Relaxed point defects in NaKSi2 (I41/acd)

Each is one defect in a periodic cell, named by the atoms that it adds and removes. Nearby atoms may have rearranged, and its site needn't be the most stable one. Unless it was free, the lattice is the bulk crystal's, which may come from another functional.

One K vacancy (K15Na16Si32, net moment 1 μB), relaxed in r2SCAN:
63
Lattice="-10.0575 0 0 0 -10.0575 0 -10.0575 -10.0575 16.8353" pbc="T T T"
K -3.706 -8.989 0.301
Si -5.937 -6.36 0.532
Si -9.669 -1.995 0.613
Si -4.711 -4.291 0.871
Si -10.552 -9.939 1.104
Na -7.775 -4.225 1.694
Na -2.906 -1.985 2.292
Na -2.903 -6.075 2.618
Na -6.881 -7.451 3.016
Si -9.731 -6.193 3.071
Si -5.59 -10.438 3.156
Si -10.76 -4.022 3.273
Si -4.066 -8.665 3.603
K -8.769 -11.253 3.772
K -11.068 -8.95 4.641
Si -8.815 -4.492 4.577
K -5.476 -3.672 4.637
Si -3.989 -10.626 4.966
Si -10.85 -5.644 5.121
Si -5.843 -9.089 5.161
Na -11.908 -12.902 5.749
Na -3.728 -6.743 5.869
Na -8.161 -7.173 6.238
Na -7.003 -11.118 6.825
Si -9.981 -10.857 7.224
Si -6.09 -5.379 7.595
Si -14.005 -14.322 7.657
K -9.042 -13.834 8.063
Si -11.103 -9.031 8.178
K -13.406 -11.201 8.289
K -5.267 -8.373 8.492
Si -5.873 -13.296 8.582
Si -8.772 -9.208 8.594
K -11.417 -6.003 8.628
Si -10.276 -10.819 9.611
Si -14.968 -15.196 9.681
Na -7.093 -11.157 10.26
Na -7.684 -6.643 10.277
Na -12.599 -13.611 10.723
Na -12.442 -8.98 10.942
Si -9.628 -14.63 11.493
Si -15.498 -9.12 11.783
Si -10.849 -16.66 11.867
Si -14.31 -11.239 11.925
K -16.538 -13.873 12.282
K -8.829 -9.24 12.37
K -14.058 -16.246 12.651
K -11.133 -11.599 12.927
Si -9.008 -16.144 13.306
Si -11.066 -14.857 13.431
Si -16.104 -10.771 13.45
Si -14.013 -9.573 13.634
Na -11.709 -17.844 14.444
Na -16.345 -17.694 14.52
Na -18.799 -13.396 14.825
Na -13.991 -12.776 14.861
Si -9.871 -10.132 15.681
Si -16.219 -14.629 15.782
Si -14.169 -15.908 15.96
Si -11.635 -11.54 16.293
K -19.047 -17.223 16.75
K -11.358 -14.729 16.824
K -16.617 -11.175 16.824
